Relaxed surfaces of SrTh3RuS3 (Pm-3m)

Miller indices refer to the conventional cell with roughly a = 5.8 Å. A slab's termination, or an adsorbate's site, needn't be the most stable one. Unless it was free, the lattice is the bulk crystal's, which may come from another functional.

A (100) slab with S2SrTh beyond the crystal's formula (Ru2S8Sr3Th7), relaxed in r2SCAN+rVV10:
20
Lattice="5.7934 0 0 0 5.7934 0 0 0 27.2068" pbc="T T F"
Sr 0 0 7.68
S 2.897 0 7.689
S 0 2.897 7.689
Th 2.897 2.897 7.982
S 0 0 10.619
Ru 2.897 2.897 10.621
Th 2.897 0 10.724
Th 0 2.897 10.724
Sr 0 0 13.603
S 2.897 0 13.603
S 0 2.897 13.603
Th 2.897 2.897 13.603
Th 2.897 0 16.483
Th 0 2.897 16.483
S 0 0 16.588
Ru 2.897 2.897 16.586
Th 2.897 2.897 19.225
Sr 0 0 19.527
S 2.897 0 19.517
S 0 2.897 19.517

A (100) slab with S4Th2 beyond the crystal's formula (Ru4S16Sr4Th14), relaxed in r2SCAN+rVV10:
38
Lattice="8.1931 0 0 0 8.1931 0 0 0 27.2068" pbc="T T F"
Sr 4.097 4.097 7.536
S 2.072 2.072 7.762
S 6.121 2.072 7.762
S 2.072 6.121 7.762
S 6.121 6.121 7.762
Th 4.097 0 7.961
Th 0 4.097 7.961
Ru 4.097 0 10.611
Ru 0 4.097 10.611
S 4.097 4.097 10.576
S 0 0 10.658
Th 2.032 2.032 10.652
Th 6.161 2.032 10.652
Th 2.032 6.161 10.652
Th 6.161 6.161 10.652
Sr 0 0 13.603
Th 4.097 0 13.603
S 2.048 2.048 13.603
S 6.145 2.048 13.603
Th 0 4.097 13.603
Sr 4.097 4.097 13.603
S 2.048 6.145 13.603
S 6.145 6.145 13.603
S 0 0 16.549
Ru 4.097 0 16.596
Th 2.032 2.032 16.555
Th 6.161 2.032 16.555
Ru 0 4.097 16.596
S 4.097 4.097 16.631
Th 2.032 6.161 16.555
Th 6.161 6.161 16.555
Th 4.097 0 19.245
Th 0 4.097 19.245
S 2.072 2.072 19.445
S 6.121 2.072 19.445
S 2.072 6.121 19.445
S 6.121 6.121 19.445
Sr 4.097 4.097 19.671

A (100) slab with S4Sr2 beyond the crystal's formula (Ru4S16Sr6Th12), relaxed in r2SCAN+rVV10:
38
Lattice="8.1931 0 0 0 8.1931 0 0 0 27.2068" pbc="T T F"
Sr 0 0 7.597
Sr 4.097 4.097 7.597
S 1.975 2.122 7.824
S 6.218 2.122 7.824
S 1.975 6.071 7.824
S 6.218 6.071 7.824
Th 0 4.097 8.062
S 0 0 10.599
S 4.097 4.097 10.599
Th 2.052 2.045 10.691
Th 6.141 2.045 10.691
Th 2.052 6.149 10.691
Th 6.141 6.149 10.691
Ru 0 4.097 10.771
Ru 4.097 0 11.101
Sr 0 0 13.603
Th 4.097 0 13.603
S 2.034 2.063 13.603
S 6.16 2.063 13.603
Th 0 4.097 13.603
Sr 4.097 4.097 13.603
S 2.034 6.13 13.603
S 6.16 6.13 13.603
Ru 4.097 0 16.106
Ru 0 4.097 16.436
Th 2.052 2.045 16.516
Th 6.141 2.045 16.516
Th 2.052 6.149 16.516
Th 6.141 6.149 16.516
S 0 0 16.608
S 4.097 4.097 16.608
Th 0 4.097 19.145
S 1.975 2.122 19.383
S 6.218 2.122 19.383
S 1.975 6.071 19.383
S 6.218 6.071 19.383
Sr 0 0 19.61
Sr 4.097 4.097 19.61
